Relaxed structures: VCuBr2F

In VCuBr2F, every V atom was replaced by Nb or Ta. Each began in the structure of VCuBr2F, and the atoms and the lattice relaxed within its symmetry.

VCuBr2F (P2/m), spin-polarized, unstable to distortion according to a learned potential, relaxed in PBEsol (Quantum ESPRESSO):
{"group": "P2/m", "cell": {"a": 3.909, "b": 3.593, "c": 7.091, "beta": 103.16}, "sites": [["Br", "2m", 0.3611, 0, 0.7195], ["Cu", "1h", 0.5, 0.5, 0.5], ["F", "1b", 0, 0.5, 0], ["V", "1e", 0.5, 0.5, 0]]}

NbCuBr2F (P2/m), unstable to distortion according to a learned potential, relaxed in r2SCAN (VASP) (doubtful):
{"group": "P2/m", "cell": {"a": 4.101, "b": 3.302, "c": 7.848, "beta": 104.7}, "sites": [["Br", "2m", 0.3626, 0, 0.7165], ["Cu", "1f", 0, 0.5, 0.5], ["F", "1b", 0, 0.5, 0], ["Nb", "1e", 0.5, 0.5, 0]]}

NbCuBr2F (P2/m), unstable to distortion according to a learned potential, relaxed in PBEsol (Quantum ESPRESSO):
{"group": "P2/m", "cell": {"a": 4.068, "b": 3.245, "c": 7.678, "beta": 103.25}, "sites": [["Br", "2m", 0.3708, 0, 0.7178], ["Cu", "1f", 0, 0.5, 0.5], ["F", "1b", 0, 0.5, 0], ["Nb", "1e", 0.5, 0.5, 0]]}

TaCuBr2F (Pmmm), unstable to distortion according to a learned potential, relaxed in PBEsol (Quantum ESPRESSO):
{"group": "Pmmm", "cell": {"a": 3.102, "b": 4.073, "c": 8.09}, "sites": [["Br", "2r", 0, 0.5, 0.2548], ["Cu", "1d", 0.5, 0, 0.5], ["F", "1b", 0.5, 0, 0], ["Ta", "1f", 0.5, 0.5, 0]]}

TaCuBr2F (P2/m), held on the lattice of VCuBr2F, relaxed in r2SCAN (VASP):
{"group": "P2/m", "cell": {"a": 4.023, "b": 3.646, "c": 7.162, "beta": 103.2}, "sites": [["Br", "2m", 0.3242, 0, 0.7193], ["Cu", "1h", 0.5, 0.5, 0.5], ["F", "1b", 0, 0.5, 0], ["Ta", "1e", 0.5, 0.5, 0]]}

TaCuBr2F (P2/m), held on the lattice of VCuBr2F, relaxed in PBEsol (Quantum ESPRESSO):
{"group": "P2/m", "cell": {"a": 3.909, "b": 3.594, "c": 7.091, "beta": 103.14}, "sites": [["Br", "2m", 0.312, 0, 0.7189], ["Cu", "1h", 0.5, 0.5, 0.5], ["F", "1b", 0, 0.5, 0], ["Ta", "1e", 0.5, 0.5, 0]]}
